Relaxed structures from a DFT study of these cases:
- a (110) superlattice of rutile TiO2 and GeO2; 1 and 1 cation planes in turn, stress-free
- rutile GeO2; stress-free

They can include metastable forms, forms that only their symmetry keeps from distorting, and reference structures, such as a clean host or a free molecule. Many lattices were held, and may come from another functional. Learned potentials proposed many of the starting structures, and made any amorphous part.

A crystal, started in the rutile structure (GeTiO4), relaxed in PBEsol with the lattice free:
{"group": "Pmm2", "cell": {"a": 6.4, "b": 6.41, "c": 2.901}, "sites": [["Ge", "1b", 0, 0.5, 0.5012], ["Ge", "1d", 0.5, 0.5, 0.9998], ["O", "2e", 0.1953, 0, 0.5019], ["O", "2f", 0.3067, 0.5, 0.5005], ["O", "2g", 0, 0.3098, 0.0013], ["O", "2h", 0.5, 0.2001, 0.002], ["Ti", "1a", 0, 0, 0.0006], ["Ti", "1c", 0.5, 0, 0.4792]]}

A crystal, started in the rutile structure (GeTiO4), relaxed in r2SCAN+rVV10 with the lattice free:
{"group": "Pmmm", "cell": {"a": 2.903, "b": 6.376, "c": 6.381}, "sites": [["Ge", "1c", 0, 0, 0.5], ["Ge", "1h", 0.5, 0.5, 0.5], ["O", "2m", 0, 0.1956, 0], ["O", "2n", 0, 0.3061, 0.5], ["O", "2s", 0.5, 0, 0.3101], ["O", "2t", 0.5, 0.5, 0.2008], ["Ti", "1b", 0.5, 0, 0], ["Ti", "1e", 0, 0.5, 0]]}

A crystal, started in the rutile structure (GeTiO4), relaxed in LDA with the lattice free:
{"group": "Pmmm", "cell": {"a": 2.881, "b": 6.341, "c": 6.348}, "sites": [["Ge", "1c", 0, 0, 0.5], ["Ge", "1h", 0.5, 0.5, 0.5], ["O", "2m", 0, 0.1956, 0], ["O", "2n", 0, 0.3061, 0.5], ["O", "2s", 0.5, 0, 0.3095], ["O", "2t", 0.5, 0.5, 0.2004], ["Ti", "1b", 0.5, 0, 0], ["Ti", "1e", 0, 0.5, 0]]}
